Relaxed structures: P63/mmc MoS2(0001) on R-3c InF3(01-12)

10 cells of MoS2(0001) on 3 of InF3(01-12), with [1-100] along [01-1-1]; the film is strained by +4.5% and −3.9% in the plane and +0.6% along its normal. The learned potential PET-MAD placed the film on the substrate, for up to three pairs of terminations. DFT then relaxed up to 6 Å on each side of the interface, with the rest of the substrate held and the rest of the film rigid, and the same atoms of each slab alone.

The interface (90 F, 30 In, 40 Mo and 80 S atoms), relaxed in r2SCAN+rVV10:
240
Lattice="0 5.7461 0 -15.2481 0 0 0 0 56" pbc="T T F"
F -13.598 5.462 6.814
F -8.516 5.462 6.814
F -3.433 5.462 6.814
F -11.699 3.515 7.985
F -6.616 3.515 7.985
F -1.533 3.515 7.985
F -10.982 0.676 8.075
F -5.899 0.676 8.075
F -0.817 0.676 8.075
In -12.705 5.303 8.538
In -7.622 5.303 8.538
In -2.54 5.303 8.538
In -10.197 2.406 8.786
In -5.114 2.406 8.786
In -0.031 2.406 8.786
F -13.542 1.412 9.193
F -8.46 1.412 9.193
F -3.377 1.412 9.193
F -14.325 4.131 9.264
F -9.242 4.131 9.264
F -4.16 4.131 9.264
F -11.999 5.039 10.505
F -6.916 5.039 10.505
F -1.833 5.039 10.505
F -11.055 2.148 10.63
F -5.972 2.148 10.63
F -0.889 2.148 10.63
F -14.376 0.093 11.864
F -9.293 0.093 11.864
F -4.21 0.093 11.864
F -13.595 2.967 11.868
F -8.513 2.967 11.868
F -3.43 2.967 11.868
In -10.165 1.875 12.469
In -5.083 1.875 12.469
In 0 1.875 12.469
In -12.707 4.748 12.469
In -7.624 4.748 12.469
In -2.541 4.748 12.469
F -11.839 0.795 13.068
F -6.756 0.795 13.068
F -1.673 0.795 13.068
F -11.033 3.668 13.068
F -5.951 3.668 13.068
F -0.868 3.668 13.068
F -14.443 1.563 14.361
F -9.36 1.563 14.361
F -4.277 1.563 14.361
F -13.512 4.436 14.361
F -8.43 4.436 14.361
F -3.347 4.436 14.361
F -11.839 2.33 15.653
F -6.756 2.33 15.653
F -1.673 2.33 15.653
F -11.033 5.204 15.653
F -5.951 5.204 15.653
F -0.868 5.204 15.653
In -10.165 1.25 16.253
In -5.083 1.25 16.253
In 0 1.25 16.253
In -12.707 4.123 16.253
In -7.624 4.123 16.253
In -2.541 4.123 16.253
F -13.575 0.17 16.853
F -8.492 0.17 16.853
F -3.409 0.17 16.853
F -14.38 3.043 16.853
F -9.297 3.043 16.853
F -4.215 3.043 16.853
F -10.971 0.938 18.145
F -5.888 0.938 18.145
F -0.805 0.938 18.145
F -11.901 3.811 18.145
F -6.819 3.811 18.145
F -1.736 3.811 18.145
F -13.575 1.705 19.438
F -8.492 1.705 19.438
F -3.409 1.705 19.438
F -14.38 4.579 19.438
F -9.297 4.579 19.438
F -4.215 4.579 19.438
In -10.152 0.625 20.038
In -5.079 0.626 20.025
In 0 0.607 20.024
In -12.702 3.489 20.029
In -7.627 3.504 20.036
In -2.543 3.496 20.043
F -10.959 2.483 20.508
F -1.737 5.342 20.546
F -6.834 5.378 20.46
F -5.972 2.405 20.634
F -0.877 2.386 20.584
F -11.822 5.275 20.596
F -9.328 0.275 21.938
F -14.514 0.337 21.958
F -4.297 0.46 21.954
F -3.306 3.131 21.958
F -8.403 3.22 21.955
F -13.403 3.293 21.994
F -11.716 1.232 22.65
F -0.889 3.952 22.661
F -6.073 4.341 22.671
F -1.481 1.109 23.714
F -11.176 4.211 23.746
In -5.072 0.051 23.838
In -10.22 0.353 23.818
F -6.51 1.525 23.846
In -12.624 2.681 23.833
In -2.369 2.976 23.818
In -7.506 3.352 23.833
In -15.22 5.433 23.813
F -9.039 2.029 24.354
F -3.534 4.583 24.41
F -14.164 1.394 24.461
F -3.912 1.713 24.506
F -8.713 4.906 24.53
F -13.681 4.289 24.602
F -11.493 1.428 25.114
F -1.08 4.12 25.089
F -6.214 4.504 25.099
S -13.069 0.248 27.471
S -10.005 0.249 27.471
S -3.929 0.238 27.477
S -6.962 0.263 27.495
S -0.866 0.25 27.467
S -14.589 3.113 27.471
S -11.543 3.144 27.474
S -8.472 3.128 27.474
S -5.433 3.101 27.501
S -2.41 3.095 27.481
Mo -13.064 2.144 29.02
Mo -6.965 2.143 29.046
Mo -3.918 2.124 29.046
Mo -0.865 2.137 29.022
Mo -10.014 2.151 29.012
Mo -14.589 5.011 29.018
Mo -11.541 5.026 29.022
Mo -8.487 5.02 29.028
Mo -5.442 5.006 29.037
Mo -2.393 5.005 29.014
S -6.967 0.244 30.591
S -3.909 0.227 30.584
S -0.867 0.241 30.567
S -13.068 0.25 30.573
S -10.017 0.261 30.571
S -14.588 3.119 30.573
S -11.539 3.128 30.568
S -8.5 3.126 30.58
S -5.438 3.115 30.598
S -2.384 3.117 30.578
S -13.064 2.092 33.683
S -10.014 2.092 33.683
S -6.965 2.092 33.683
S -3.915 2.092 33.683
S -0.866 2.092 33.683
S -14.589 4.965 33.683
S -11.539 4.965 33.683
S -8.49 4.965 33.683
S -5.44 4.965 33.683
S -2.39 4.965 33.683
Mo -13.064 0.197 35.237
Mo -10.014 0.197 35.237
Mo -6.965 0.197 35.237
Mo -3.915 0.197 35.237
Mo -0.866 0.197 35.237
Mo -14.589 3.07 35.237
Mo -11.539 3.07 35.237
Mo -8.49 3.07 35.237
Mo -5.44 3.07 35.237
Mo -2.39 3.07 35.237
S -13.064 2.092 36.792
S -10.014 2.092 36.792
S -6.965 2.092 36.792
S -3.915 2.092 36.792
S -0.865 2.092 36.792
S -14.589 4.965 36.792
S -11.539 4.965 36.792
S -8.489 4.965 36.792
S -5.44 4.965 36.792
S -2.39 4.965 36.792
S -13.065 0.195 39.922
S -10.015 0.195 39.922
S -6.965 0.195 39.922
S -3.916 0.195 39.922
S -0.866 0.195 39.922
S -14.589 3.068 39.922
S -11.54 3.068 39.922
S -8.49 3.068 39.922
S -5.441 3.068 39.922
S -2.391 3.068 39.922
Mo -13.065 2.091 41.476
Mo -10.015 2.091 41.476
Mo -6.966 2.091 41.476
Mo -3.916 2.091 41.476
Mo -0.866 2.091 41.476
Mo -14.59 4.964 41.476
Mo -11.54 4.964 41.476
Mo -8.49 4.964 41.476
Mo -5.441 4.964 41.476
Mo -2.391 4.964 41.476
S -13.064 0.194 43.031
S -10.015 0.194 43.031
S -6.965 0.194 43.031
S -3.915 0.194 43.031
S -0.866 0.194 43.031
S -14.589 3.067 43.031
S -11.539 3.067 43.031
S -8.49 3.067 43.031
S -5.44 3.067 43.031
S -2.39 3.067 43.031
S -13.075 2.075 46.092
S -10.026 2.075 46.092
S -6.976 2.075 46.092
S -3.926 2.075 46.092
S -0.877 2.075 46.092
S -14.6 4.948 46.092
S -11.55 4.948 46.092
S -8.501 4.948 46.092
S -5.451 4.948 46.092
S -2.402 4.948 46.092
Mo -13.075 0.18 47.646
Mo -10.025 0.18 47.646
Mo -6.976 0.18 47.646
Mo -3.926 0.18 47.646
Mo -0.876 0.18 47.646
Mo -14.6 3.053 47.646
Mo -11.55 3.053 47.646
Mo -8.501 3.053 47.646
Mo -5.451 3.053 47.646
Mo -2.401 3.053 47.646
S -13.074 2.077 49.2
S -10.025 2.077 49.2
S -6.975 2.077 49.2
S -3.925 2.077 49.2
S -0.876 2.077 49.2
S -14.599 4.95 49.2
S -11.549 4.95 49.2
S -8.5 4.95 49.2
S -5.45 4.95 49.2
S -2.401 4.95 49.2

The strained slab of P63/mmc MoS2(0001) alone (40 Mo and 80 S atoms), relaxed in r2SCAN+rVV10:
120
Lattice="0 5.7461 0 -15.2481 0 0 0 0 35.84" pbc="T T F"
S -13.036 0.256 7.065
S -9.986 0.256 7.065
S -6.936 0.255 7.064
S -3.887 0.255 7.064
S -0.838 0.255 7.064
S -14.561 3.128 7.065
S -11.511 3.128 7.065
S -8.461 3.128 7.064
S -5.411 3.128 7.064
S -2.362 3.128 7.064
Mo -6.936 2.149 8.614
Mo -3.887 2.149 8.614
Mo -0.838 2.149 8.614
Mo -13.036 2.15 8.615
Mo -9.985 2.15 8.615
Mo -14.561 5.023 8.615
Mo -11.511 5.023 8.615
Mo -8.46 5.023 8.614
Mo -5.411 5.022 8.614
Mo -2.362 5.022 8.614
S -13.036 0.256 10.165
S -9.985 0.255 10.165
S -6.936 0.255 10.165
S -3.887 0.255 10.166
S -0.838 0.255 10.165
S -14.561 3.128 10.165
S -11.511 3.129 10.165
S -8.46 3.128 10.165
S -5.411 3.128 10.166
S -2.362 3.128 10.166
S -13.041 2.132 13.247
S -9.992 2.132 13.247
S -6.942 2.132 13.247
S -3.892 2.132 13.247
S -0.843 2.132 13.247
S -14.566 5.005 13.247
S -11.516 5.005 13.247
S -8.467 5.005 13.247
S -5.417 5.005 13.247
S -2.368 5.005 13.247
Mo -13.041 0.236 14.801
Mo -9.992 0.236 14.801
Mo -6.942 0.236 14.801
Mo -3.892 0.236 14.801
Mo -0.843 0.236 14.801
Mo -14.566 3.11 14.801
Mo -11.516 3.11 14.801
Mo -8.467 3.11 14.801
Mo -5.417 3.11 14.801
Mo -2.368 3.11 14.801
S -13.041 2.132 16.356
S -9.991 2.132 16.356
S -6.942 2.132 16.356
S -3.892 2.132 16.356
S -0.843 2.132 16.356
S -14.566 5.005 16.356
S -11.516 5.005 16.356
S -8.467 5.005 16.356
S -5.417 5.005 16.356
S -2.367 5.005 16.356
S -13.042 0.234 19.486
S -9.992 0.234 19.486
S -6.943 0.234 19.486
S -3.893 0.234 19.486
S -0.843 0.234 19.486
S -14.567 3.107 19.486
S -11.517 3.107 19.486
S -8.467 3.107 19.486
S -5.418 3.107 19.486
S -2.368 3.107 19.486
Mo -13.042 2.13 21.04
Mo -9.992 2.13 21.04
Mo -6.943 2.13 21.04
Mo -3.893 2.13 21.04
Mo -0.844 2.13 21.04
Mo -14.567 5.003 21.04
Mo -11.517 5.003 21.04
Mo -8.468 5.003 21.04
Mo -5.418 5.003 21.04
Mo -2.368 5.003 21.04
S -13.041 0.234 22.595
S -9.992 0.234 22.595
S -6.942 0.234 22.595
S -3.893 0.234 22.595
S -0.843 0.234 22.595
S -14.566 3.107 22.595
S -11.517 3.107 22.595
S -8.467 3.107 22.595
S -5.417 3.107 22.595
S -2.368 3.107 22.595
S -13.052 2.115 25.656
S -10.003 2.115 25.656
S -6.953 2.115 25.656
S -3.904 2.115 25.656
S -0.854 2.115 25.656
S -14.577 4.988 25.656
S -11.528 4.988 25.656
S -8.478 4.988 25.656
S -5.428 4.988 25.656
S -2.379 4.988 25.656
Mo -13.052 0.22 27.21
Mo -10.003 0.22 27.21
Mo -6.953 0.22 27.21
Mo -3.903 0.22 27.21
Mo -0.854 0.22 27.21
Mo -14.577 3.093 27.21
Mo -11.527 3.093 27.21
Mo -8.478 3.093 27.21
Mo -5.428 3.093 27.21
Mo -2.378 3.093 27.21
S -13.051 2.116 28.764
S -10.002 2.116 28.764
S -6.952 2.116 28.764
S -3.903 2.116 28.764
S -0.853 2.116 28.764
S -14.576 4.989 28.764
S -11.527 4.989 28.764
S -8.477 4.989 28.764
S -5.427 4.989 28.764
S -2.378 4.989 28.764
